Relaxed structures: Fm-3m LiBr(110) on I4/mmm Ba2ZrO4(001)

5 cells of LiBr(110) on 6 of Ba2ZrO4(001), with [1-11] along [2-10]; the film is strained by +3.1% and −2.8% in the plane and +0.0% along its normal. The learned potential PET-MAD placed the film on the substrate, for up to three pairs of terminations. DFT then relaxed up to 6 Å on each side of the interface, with the rest of the substrate held and the rest of the film rigid, and the same atoms of each slab alone.

The interface (36 Ba, 50 Br, 50 Li, 72 O and 18 Zr atoms), relaxed in r2SCAN+rVV10:
226
Lattice="4.1816 8.3632 0 -8.3632 8.3632 0 0 0 51.2" pbc="T T F"
O -0.012 4.186 6.807
O -4.193 8.367 6.807
O -0.012 8.367 6.807
O 4.17 8.367 6.807
O -4.193 12.549 6.807
O -0.012 12.549 6.807
Ba -2.087 2.093 6.926
Ba -6.269 6.275 6.926
Ba -2.087 6.275 6.926
Ba 2.094 6.275 6.926
Ba -6.269 10.457 6.926
Ba -2.087 10.457 6.926
Zr -0.003 0.002 8.872
O -0.007 2.093 8.877
Zr -4.185 4.184 8.872
O -2.096 4.179 8.875
Zr -0.003 4.184 8.872
O 2.086 4.179 8.875
O -4.188 6.275 8.877
O -0.007 6.275 8.877
O -6.277 8.36 8.875
Zr -4.185 8.366 8.872
O -2.095 8.36 8.875
Zr -0.003 8.366 8.872
O 2.086 8.36 8.875
O -4.188 10.457 8.877
O -0.007 10.457 8.877
Zr -4.185 12.547 8.872
O -2.095 12.542 8.875
O -4.188 14.638 8.877
Ba -2.094 6.273 10.88
Ba 2.088 6.273 10.88
Ba -6.276 10.454 10.88
Ba -2.094 10.454 10.88
Ba 2.088 10.454 10.88
Ba -2.094 14.636 10.88
O -0.005 0.008 11.022
O -4.187 4.19 11.022
O -0.005 4.19 11.022
O -4.187 8.371 11.022
O -0.006 8.371 11.022
O -4.187 12.553 11.022
O -2.091 2.091 13.485
O -6.272 6.272 13.485
O -2.091 6.272 13.485
O 2.091 6.272 13.485
O -6.272 10.454 13.485
O -2.091 10.454 13.485
Ba 0 0 13.621
Ba -4.182 4.182 13.621
Ba 0 4.182 13.621
Ba -4.182 8.363 13.621
Ba 0 8.363 13.621
Ba -4.182 12.545 13.621
Zr -2.091 2.091 15.604
O 0 2.091 15.604
O -2.091 4.182 15.604
O 2.091 4.182 15.604
Zr -6.272 6.272 15.604
O -4.182 6.272 15.604
Zr -2.091 6.272 15.604
O 0 6.272 15.604
Zr 2.091 6.272 15.604
O -6.272 8.363 15.604
O -2.091 8.363 15.604
O 2.091 8.363 15.604
Zr -6.272 10.454 15.604
O -4.182 10.454 15.604
Zr -2.091 10.454 15.604
O 0 10.454 15.604
O -2.091 12.545 15.604
O -4.182 14.636 15.604
Ba 0 0 17.586
Ba -4.182 4.182 17.586
Ba 0 4.182 17.586
Ba -4.182 8.363 17.586
Ba 0 8.363 17.586
Ba -4.182 12.545 17.586
O -2.091 2.091 17.722
O -6.272 6.272 17.722
O -2.091 6.272 17.722
O 2.091 6.272 17.722
O -6.272 10.454 17.722
O -2.091 10.454 17.722
O -0.004 0.042 20.132
O -4.174 4.28 20.13
O 0.004 8.22 20.212
O -4.124 8.426 20.244
O -4.242 12.389 20.239
Ba -2.066 2.102 20.334
O 0.029 4.236 20.271
Ba -6.261 6.271 20.329
Ba -2.08 6.282 20.335
Ba 2.045 6.257 20.336
Ba -2.131 10.447 20.323
Ba -6.272 10.469 20.334
O 0.01 10.458 22.116
O -4.217 14.606 22.145
O -6.247 8.379 22.237
O -0.032 2.085 22.335
Zr -4.192 4.193 22.265
O -2.085 4.213 22.337
O -4.191 6.284 22.333
O -2.097 8.351 22.349
Zr -0.001 8.374 22.343
O -2.12 12.542 22.282
Zr -4.184 16.707 22.256
Zr 0 4.192 22.397
O 2.078 4.159 22.422
O 2.091 8.348 22.363
Zr -4.184 8.364 22.353
Zr -4.209 12.551 22.354
O 0.005 6.277 22.536
O -4.198 10.449 22.522
Ba -2.006 10.495 24.224
O -3.986 16.49 24.242
Ba -2.135 6.285 24.315
Ba -6.445 10.336 24.262
Ba 1.944 10.53 24.339
O -0.035 12.401 24.269
Ba 2.241 6.435 24.377
O -0.055 8.682 24.394
Ba -2.08 14.606 24.368
O -0.022 4.021 24.532
O -4.167 8.188 24.542
O -4.161 12.793 24.51
Li -0.066 4.312 26.316
Li -4.114 12.447 26.312
Li -4.338 8.289 26.386
Br -2.587 4.501 27.098
Br 3.474 8.828 27.065
Br 0.403 6.65 27.161
Br -5.408 10.401 27.248
Br -1.902 11.424 27.269
Li -0.624 9.003 27.383
Li -1.665 2.427 28.028
Br -5.795 6.769 27.985
Li -7.107 9.107 28.799
Li -0.462 12.913 28.776
Br -2.524 8.202 28.903
Li 2.23 7.465 28.974
Br -4.849 13.496 28.972
Li -1.21 5.816 29.088
Li -3.722 10.985 29.149
Br 0.156 3.403 29.2
Br 0.763 9.894 29.301
Li 1.823 4.3 30.889
Br -2.97 5.048 30.913
Br 3.879 8.329 30.935
Br 0.464 6.665 31.012
Li -4.082 7.591 30.961
Li -0.902 9.162 31.013
Br -5.348 9.945 30.95
Br -2.065 11.772 30.984
Li -3.402 14.194 30.978
Li -1.597 2.515 31.072
Br 0.043 3.34 32.883
Li -1.212 5.849 32.883
Br -5.811 6.685 32.883
Li 2.134 7.521 32.883
Br -2.466 8.358 32.883
Li -7.066 9.194 32.883
Br 0.879 10.03 32.883
Li -3.72 10.867 32.883
Li -0.375 12.539 32.883
Br -4.975 13.376 32.883
Li -1.63 2.503 34.807
Li 1.716 4.176 34.807
Br -2.884 5.013 34.807
Br 0.461 6.685 34.807
Li -4.139 7.522 34.807
Br 3.806 8.358 34.807
Li -0.793 9.194 34.807
Br -5.393 10.03 34.807
Br -2.048 11.703 34.807
Li -3.302 14.212 34.807
Br 0.043 3.34 36.731
Li -1.212 5.849 36.731
Br -5.811 6.685 36.731
Li 2.134 7.521 36.731
Br -2.466 8.358 36.731
Li -7.066 9.194 36.731
Br 0.879 10.03 36.731
Li -3.72 10.867 36.731
Li -0.375 12.539 36.731
Br -4.975 13.376 36.731
Li -1.63 2.503 38.656
Li 1.716 4.176 38.656
Br -2.884 5.013 38.656
Br 0.461 6.685 38.656
Li -4.139 7.522 38.656
Br 3.806 8.358 38.656
Li -0.793 9.194 38.656
Br -5.393 10.03 38.656
Br -2.048 11.703 38.656
Li -3.302 14.212 38.656
Li -1.214 5.861 40.487
Li 2.131 7.534 40.487
Li -7.069 9.207 40.487
Li -3.723 10.879 40.487
Li -0.378 12.552 40.487
Br 0.043 3.338 40.567
Br -5.811 6.684 40.567
Br -2.466 8.357 40.567
Br 0.879 10.029 40.567
Br -4.975 13.374 40.567
Br -2.879 5.014 42.442
Br 0.466 6.687 42.442
Br 3.812 8.36 42.442
Br -5.388 10.032 42.442
Br -2.043 11.705 42.442
Li -1.621 2.513 42.644
Li 1.724 4.186 42.644
Li -4.13 7.531 42.644
Li -0.784 9.204 42.644
Li -3.293 14.222 42.644
Li -1.208 5.855 44.092
Li 2.138 7.528 44.092
Li -7.062 9.2 44.092
Li -3.717 10.873 44.092
Li -0.371 12.546 44.092
Br 0.057 3.334 44.431
Br -5.798 6.68 44.431
Br -2.452 8.352 44.431
Br 0.893 10.025 44.431
Br -4.961 13.37 44.431

The strained slab of Fm-3m LiBr(110) alone (50 Br and 50 Li atoms), relaxed in r2SCAN+rVV10:
100
Lattice="4.1816 8.3632 0 -8.3632 8.3632 0 0 0 30.72" pbc="T T F"
Br -2.854 4.953 6.698
Br 0.442 6.734 6.705
Br 3.764 8.431 6.713
Br -5.373 9.97 6.692
Br -1.998 11.611 6.69
Li -1.725 2.669 7.072
Li 1.536 4.511 7.074
Li -4.245 7.752 7.074
Li -0.895 9.387 7.078
Li -3.482 14.573 7.081
Li -1.257 5.875 8.5
Li 2.09 7.606 8.538
Li -7.052 9.256 8.512
Li -3.718 10.894 8.465
Li -0.386 12.547 8.472
Br 0.053 3.346 8.7
Br -5.813 6.652 8.676
Br -2.46 8.326 8.713
Br 0.879 10.022 8.725
Br -4.972 13.361 8.656
Li 1.696 4.218 10.647
Br -2.897 5.009 10.575
Br 0.456 6.684 10.578
Br 3.805 8.353 10.568
Br -5.4 10.027 10.563
Br -2.063 11.705 10.568
Li -3.307 14.211 10.643
Li -1.653 2.552 10.657
Li -4.169 7.567 10.652
Li -0.802 9.2 10.657
Br 0.036 3.346 12.483
Li -1.219 5.855 12.483
Br -5.819 6.691 12.483
Li 2.126 7.527 12.483
Br -2.473 8.364 12.483
Li -7.073 9.2 12.483
Br 0.872 10.036 12.483
Li -3.728 10.873 12.483
Li -0.383 12.545 12.483
Br -4.982 13.382 12.483
Li -1.637 2.509 14.407
Li 1.708 4.182 14.407
Br -2.892 5.018 14.407
Br 0.454 6.691 14.407
Li -4.146 7.527 14.407
Br 3.799 8.364 14.407
Li -0.801 9.2 14.407
Br -5.401 10.036 14.407
Br -2.055 11.709 14.407
Li -3.31 14.218 14.407
Br 0.036 3.346 16.331
Li -1.219 5.855 16.331
Br -5.819 6.691 16.331
Li 2.126 7.527 16.331
Br -2.473 8.364 16.331
Li -7.073 9.2 16.331
Br 0.872 10.036 16.331
Li -3.728 10.873 16.331
Li -0.383 12.545 16.331
Br -4.982 13.382 16.331
Li -1.637 2.509 18.255
Li 1.708 4.182 18.255
Br -2.892 5.018 18.255
Br 0.454 6.691 18.255
Li -4.146 7.527 18.255
Br 3.799 8.364 18.255
Li -0.801 9.2 18.255
Br -5.401 10.036 18.255
Br -2.055 11.709 18.255
Li -3.31 14.218 18.255
Li -1.222 5.867 20.086
Li 2.124 7.54 20.086
Li -7.076 9.212 20.086
Li -3.731 10.885 20.086
Li -0.385 12.558 20.086
Br 0.036 3.344 20.166
Br -5.819 6.69 20.166
Br -2.473 8.362 20.166
Br 0.872 10.035 20.166
Br -4.982 13.38 20.166
Br -2.886 5.02 22.042
Br 0.459 6.693 22.042
Br 3.804 8.365 22.042
Br -5.395 10.038 22.042
Br -2.05 11.711 22.042
Li -1.628 2.519 22.243
Li 1.717 4.192 22.243
Li -4.137 7.537 22.243
Li -0.792 9.21 22.243
Li -3.301 14.227 22.243
Li -1.215 5.861 23.691
Li 2.13 7.534 23.691
Li -7.069 9.206 23.691
Li -3.724 10.879 23.691
Li -0.379 12.552 23.691
Br 0.049 3.34 24.03
Br -5.805 6.686 24.03
Br -2.46 8.358 24.03
Br 0.886 10.031 24.03
Br -4.969 13.376 24.03
